Relaxed structures: K2NaBi

In K2NaBi, every K atom was replaced by Rb or Cs. Each began in the structure of K2NaBi, and the atoms and the lattice relaxed within its symmetry.

K2NaBi (P63/mmc), relaxed in PBEsol (our DFT code):
{"group": "P6_3/mmc", "cell": {"a": 5.685, "c": 11.096}, "sites": [["Bi", "2c", "1/3", "2/3", 0.25], ["K", "4f", "1/3", "2/3", 0.5852], ["Na", "2b", 0, 0, 0.25]]}

K2NaBi (P63/mmc), relaxed in BEEF-vdW (VASP):
{"group": "P6_3/mmc", "cell": {"a": 5.832, "c": 11.478}, "sites": [["Bi", "2c", "1/3", "2/3", 0.25], ["K", "4f", "1/3", "2/3", 0.5852], ["Na", "2b", 0, 0, 0.25]]}

K2NaBi (P63/mmc), relaxed in r2SCAN+D4 (our DFT code):
{"group": "P6_3/mmc", "cell": {"a": 5.702, "c": 11.134}, "sites": [["Bi", "2c", "1/3", "2/3", 0.25], ["K", "4f", "1/3", "2/3", 0.5856], ["Na", "2b", 0, 0, 0.25]]}

K2NaBi (P63/mmc), relaxed in LDA (SIESTA):
{"group": "P6_3/mmc", "cell": {"a": 5.57, "c": 10.755}, "sites": [["Bi", "2c", "1/3", "2/3", 0.25], ["K", "4f", "1/3", "2/3", 0.5852], ["Na", "2b", 0, 0, 0.25]]}

Rb2NaBi (P63/mmc), relaxed in PBEsol (our DFT code):
{"group": "P6_3/mmc", "cell": {"a": 5.782, "c": 11.738}, "sites": [["Bi", "2c", "1/3", "2/3", 0.25], ["Na", "2b", 0, 0, 0.25], ["Rb", "4f", "1/3", "2/3", 0.5861]]}

Rb2NaBi (P63/mmc), relaxed in r2SCAN (our DFT code):
{"group": "P6_3/mmc", "cell": {"a": 5.828, "c": 11.869}, "sites": [["Bi", "2c", "1/3", "2/3", 0.25], ["Na", "2b", 0, 0, 0.25], ["Rb", "4f", "1/3", "2/3", 0.5865]]}

Rb2NaBi (P63/mmc), relaxed in BEEF-vdW (VASP):
{"group": "P6_3/mmc", "cell": {"a": 5.945, "c": 12.287}, "sites": [["Bi", "2c", "1/3", "2/3", 0.25], ["Na", "2b", 0, 0, 0.25], ["Rb", "4f", "1/3", "2/3", 0.587]]}

Rb2NaBi (P63/mmc), relaxed in r2SCAN+D4 (our DFT code):
{"group": "P6_3/mmc", "cell": {"a": 5.812, "c": 11.819}, "sites": [["Bi", "2c", "1/3", "2/3", 0.25], ["Na", "2b", 0, 0, 0.25], ["Rb", "4f", "1/3", "2/3", 0.5862]]}

Rb2NaBi (P63/mmc), relaxed in LDA (SIESTA):
{"group": "P6_3/mmc", "cell": {"a": 5.666, "c": 11.34}, "sites": [["Bi", "2c", "1/3", "2/3", 0.25], ["Na", "2b", 0, 0, 0.25], ["Rb", "4f", "1/3", "2/3", 0.5852]]}

Cs2NaBi (P63/mmc), relaxed in PBEsol (our DFT code):
{"group": "P6_3/mmc", "cell": {"a": 5.842, "c": 12.428}, "sites": [["Bi", "2c", "1/3", "2/3", 0.25], ["Cs", "4f", "1/3", "2/3", 0.5871], ["Na", "2b", 0, 0, 0.25]]}

Cs2NaBi (P63/mmc), relaxed in r2SCAN (our DFT code):
{"group": "P6_3/mmc", "cell": {"a": 5.912, "c": 12.739}, "sites": [["Bi", "2c", "1/3", "2/3", 0.25], ["Cs", "4f", "1/3", "2/3", 0.5873], ["Na", "2b", 0, 0, 0.25]]}

Cs2NaBi (P63/mmc), relaxed in BEEF-vdW (VASP):
{"group": "P6_3/mmc", "cell": {"a": 6.006, "c": 13.413}, "sites": [["Bi", "2c", "1/3", "2/3", 0.25], ["Cs", "4f", "1/3", "2/3", 0.5913], ["Na", "2b", 0, 0, 0.25]]}

Cs2NaBi (P63/mmc), relaxed in r2SCAN+D4 (our DFT code):
{"group": "P6_3/mmc", "cell": {"a": 5.894, "c": 12.669}, "sites": [["Bi", "2c", "1/3", "2/3", 0.25], ["Cs", "4f", "1/3", "2/3", 0.5867], ["Na", "2b", 0, 0, 0.25]]}

Cs2NaBi (P63/mmc), relaxed in LDA (SIESTA):
{"group": "P6_3/mmc", "cell": {"a": 5.715, "c": 11.949}, "sites": [["Bi", "2c", "1/3", "2/3", 0.25], ["Cs", "4f", "1/3", "2/3", 0.5849], ["Na", "2b", 0, 0, 0.25]]}

Rb2NaBi (P63/mmc), held on the lattice of K2NaBi, relaxed in HSE06 (our DFT code):
{"group": "P6_3/mmc", "cell": {"a": 5.727, "c": 11.225}, "sites": [["Bi", "2c", "1/3", "2/3", 0.25], ["Na", "2b", 0, 0, 0.25], ["Rb", "4f", "1/3", "2/3", 0.5846]]}

Rb2NaBi (P63/mmc), held on the lattice of K2NaBi, relaxed in PBEsol (our DFT code):
{"group": "P6_3/mmc", "cell": {"a": 5.685, "c": 11.096}, "sites": [["Bi", "2c", "1/3", "2/3", 0.25], ["Na", "2b", 0, 0, 0.25], ["Rb", "4f", "1/3", "2/3", 0.5844]]}

Rb2NaBi (P63/mmc), held on the lattice of K2NaBi, relaxed in r2SCAN (our DFT code):
{"group": "P6_3/mmc", "cell": {"a": 5.717, "c": 11.179}, "sites": [["Bi", "2c", "1/3", "2/3", 0.25], ["Na", "2b", 0, 0, 0.25], ["Rb", "4f", "1/3", "2/3", 0.5844]]}

Rb2NaBi (P63/mmc), held on the lattice of K2NaBi, relaxed in BEEF-vdW (VASP):
{"group": "P6_3/mmc", "cell": {"a": 5.832, "c": 11.478}, "sites": [["Bi", "2c", "1/3", "2/3", 0.25], ["Na", "2b", 0, 0, 0.25], ["Rb", "4f", "1/3", "2/3", 0.5841]]}

Rb2NaBi (P63/mmc), held on the lattice of K2NaBi, relaxed in r2SCAN+D4 (our DFT code):
{"group": "P6_3/mmc", "cell": {"a": 5.702, "c": 11.135}, "sites": [["Bi", "2c", "1/3", "2/3", 0.25], ["Na", "2b", 0, 0, 0.25], ["Rb", "4f", "1/3", "2/3", 0.5843]]}

Rb2NaBi (P63/mmc), held on the lattice of K2NaBi, relaxed in LDA (SIESTA):
{"group": "P6_3/mmc", "cell": {"a": 5.57, "c": 10.754}, "sites": [["Bi", "2c", "1/3", "2/3", 0.25], ["Na", "2b", 0, 0, 0.25], ["Rb", "4f", "1/3", "2/3", 0.5843]]}
